Relaxed crystal structures

Ca2Tb3Te6 (C2/m), relaxed in r2SCAN+rVV10:
{"group": "C2/m", "cell": {"a": 7.556, "b": 13.078, "c": 7.698, "beta": 109.15}, "sites": [["Ca", "4g", 0, 0.1664, 0], ["Tb", "2c", 0, 0, 0.5], ["Tb", "4h", 0, 0.3323, 0.5], ["Te", "4i", 0.2551, 0, 0.2539], ["Te", "8j", 0.2489, 0.3353, 0.253]]}

K2Sc3Te6 (C2/m), relaxed in r2SCAN+rVV10:
{"group": "C2/m", "cell": {"a": 7.13, "b": 12.356, "c": 8.768, "beta": 105.82}, "sites": [["K", "4g", 0, 0.1662, 0], ["Sc", "2c", 0, 0, 0.5], ["Sc", "4h", 0, 0.3318, 0.5], ["Te", "4i", 0.27, 0, 0.2989], ["Te", "8j", 0.2366, 0.1646, 0.7024]]}

Ba2Nd3Te6 (C2/m), relaxed in r2SCAN+rVV10:
{"group": "C2/m", "cell": {"a": 7.903, "b": 13.672, "c": 8.416, "beta": 108.22}, "sites": [["Ba", "4g", 0, 0.1665, 0], ["Nd", "2c", 0, 0, 0.5], ["Nd", "4h", 0, 0.3327, 0.5], ["Te", "4i", 0.2621, 0, 0.2739], ["Te", "8j", 0.2443, 0.1646, 0.7265]]}

Nd2Er3Te6 (C2/m), relaxed in r2SCAN+rVV10:
{"group": "C2/m", "cell": {"a": 7.522, "b": 12.995, "c": 7.573, "beta": 109.47}, "sites": [["Nd", "4g", 0, 0.1645, 0], ["Er", "2c", 0, 0, 0.5], ["Er", "4h", 0, 0.3291, 0.5], ["Te", "4i", 0.2657, 0, 0.2583], ["Te", "8j", 0.2447, 0.3397, 0.2556]]}

Rb2Rh3Te6 (C2/m), relaxed in r2SCAN+rVV10:
{"group": "C2/m", "cell": {"a": 6.852, "b": 11.855, "c": 8.716, "beta": 105.09}, "sites": [["Rb", "4g", 0, 0.167, 0], ["Rh", "2c", 0, 0, 0.5], ["Rh", "4h", 0, 0.3327, 0.5], ["Te", "4i", 0.2813, 0, 0.3353], ["Te", "8j", 0.2224, 0.1654, 0.6637]]}

Cs2Th3Te6 (C2/m), relaxed in r2SCAN+rVV10:
{"group": "C2/m", "cell": {"a": 7.688, "b": 13.33, "c": 9.597, "beta": 105.6}, "sites": [["Cs", "4g", 0, 0.166, 0], ["Th", "2c", 0, 0, 0.5], ["Th", "4h", 0, 0.3322, 0.5], ["Te", "4i", 0.2701, 0, 0.2992], ["Te", "8j", 0.2364, 0.1646, 0.7023]]}

CsTh3Te6 (P-31m), relaxed in r2SCAN+rVV10:
{"group": "P-31m", "cell": {"a": 7.697, "c": 9.501}, "sites": [["Cs", "1a", 0, 0, 0], ["Th", "1b", 0, 0, 0.5], ["Th", "2d", "1/3", "2/3", 0.5], ["Te", "6k", 0.3343, 0, 0.3063]]}

Tl2Sc3Te6 (C2/m), relaxed in r2SCAN+rVV10:
{"group": "C2/m", "cell": {"a": 7.205, "b": 12.496, "c": 8.329, "beta": 107.22}, "sites": [["Tl", "4g", 0, 0.1644, 0], ["Sc", "2c", 0, 0, 0.5], ["Sc", "4h", 0, 0.3293, 0.5], ["Te", "4i", 0.2664, 0, 0.2949], ["Te", "8j", 0.2402, 0.1651, 0.7111]]}

K2Sb3Te6 (C2/m), relaxed in r2SCAN+rVV10:
{"group": "C2/m", "cell": {"a": 7.413, "b": 12.851, "c": 8.871, "beta": 106.31}, "sites": [["K", "4g", 0, 0.1659, 0], ["Sb", "2c", 0, 0, 0.5], ["Sb", "4h", 0, 0.3304, 0.5], ["Te", "4i", 0.266, 0, 0.2905], ["Te", "8j", 0.2387, 0.1651, 0.71]]}

Rb2Sb3Te6 (C2/m), relaxed in r2SCAN+rVV10:
{"group": "C2/m", "cell": {"a": 7.425, "b": 12.878, "c": 9.239, "beta": 105.67}, "sites": [["Rb", "4g", 0, 0.166, 0], ["Sb", "2c", 0, 0, 0.5], ["Sb", "4h", 0, 0.3308, 0.5], ["Te", "4i", 0.2693, 0, 0.3003], ["Te", "8j", 0.2355, 0.165, 0.7005]]}
